Relaxed structures: P-6m2 ZrTe(10-10) on P6/mmm YbSi2(10-11)

3 cells of ZrTe(10-10) on 2 of YbSi2(10-11), with [0001] along [1-210]; the film is strained by +3.2% and −4.3% in the plane and +0.0% along its normal. The learned potential PET-MAD placed the film on the substrate, for up to three pairs of terminations. DFT then relaxed up to 6 Å on each side of the interface, with the rest of the substrate held and the rest of the film rigid, and the same atoms of each slab alone.

The interface (20 Si, 12 Te, 10 Yb and 12 Zr atoms), relaxed in r2SCAN+rVV10:
54
Lattice="3.9961 0 0 0 10.8703 0 0 0 38.4" pbc="T T F"
Si 1.997 4.422 6.693
Si 3.995 9.857 6.693
Yb 3.994 2.106 7.296
Yb 1.996 7.541 7.296
Si 0.001 5.156 7.667
Si 1.999 10.591 7.667
Si 1.997 1.137 9.511
Si 3.995 6.573 9.511
Yb 1.998 4.264 9.967
Yb 0 9.699 9.967
Si 0.001 1.916 10.387
Si 1.999 7.351 10.387
Si 0 3.378 12.201
Si 1.998 8.814 12.201
Yb 1.998 1.028 12.646
Yb 0 6.463 12.646
Si 1.998 4.113 13.09
Si 0 9.548 13.09
Si 3.996 0.253 14.79
Si 1.998 5.634 14.822
Yb 0 3.289 15.238
Yb 1.998 8.694 15.175
Si 0 6.412 15.659
Si 1.998 0.812 15.846
Si 1.997 2.538 17.386
Si 0 7.779 17.563
Yb 1.998 5.501 17.817
Yb 3.996 0.199 18.064
Si 1.998 8.835 18.255
Si 3.995 3.191 18.557
Te 1.997 0.655 20.67
Te 1.997 4.458 20.781
Te 1.997 8.001 20.903
Zr 3.995 2.542 21.812
Zr 3.995 6.186 22.101
Zr 3.995 9.832 22.071
Te 1.997 2.522 24.025
Te 1.997 6.144 24.187
Te 1.997 9.781 24.174
Zr 3.995 0.743 25.223
Zr 3.995 4.301 25.228
Zr 3.995 7.96 25.269
Te 1.996 0.71 27.403
Te 1.996 4.333 27.403
Te 1.996 7.957 27.403
Zr 0 2.521 28.546
Zr 0 6.145 28.546
Zr 0 9.768 28.546
Te 1.997 2.531 30.726
Te 1.997 6.155 30.726
Te 1.997 9.778 30.726
Zr 3.994 0.721 31.528
Zr 3.994 4.344 31.528
Zr 3.994 7.968 31.528

The strained slab of P-6m2 ZrTe(10-10) alone (12 Te and 12 Zr atoms), relaxed in r2SCAN+rVV10:
24
Lattice="3.9961 0 0 0 10.8703 0 0 0 24" pbc="T T F"
Te 1.995 0.579 6.625
Te 1.995 4.202 6.625
Te 1.995 7.825 6.625
Zr 3.993 2.39 7.9
Zr 3.993 6.014 7.9
Zr 3.993 9.637 7.9
Te 1.994 2.39 10.018
Te 1.994 6.013 10.018
Te 1.994 9.636 10.018
Zr 3.993 0.578 11.118
Zr 3.993 4.201 11.118
Zr 3.993 7.825 11.118
Te 1.994 0.578 13.289
Te 1.994 4.201 13.289
Te 1.994 7.825 13.289
Zr 3.994 2.389 14.431
Zr 3.994 6.012 14.431
Zr 3.994 9.636 14.431
Te 1.994 2.399 16.611
Te 1.994 6.022 16.611
Te 1.994 9.646 16.611
Zr 3.991 0.589 17.413
Zr 3.991 4.212 17.413
Zr 3.991 7.835 17.413
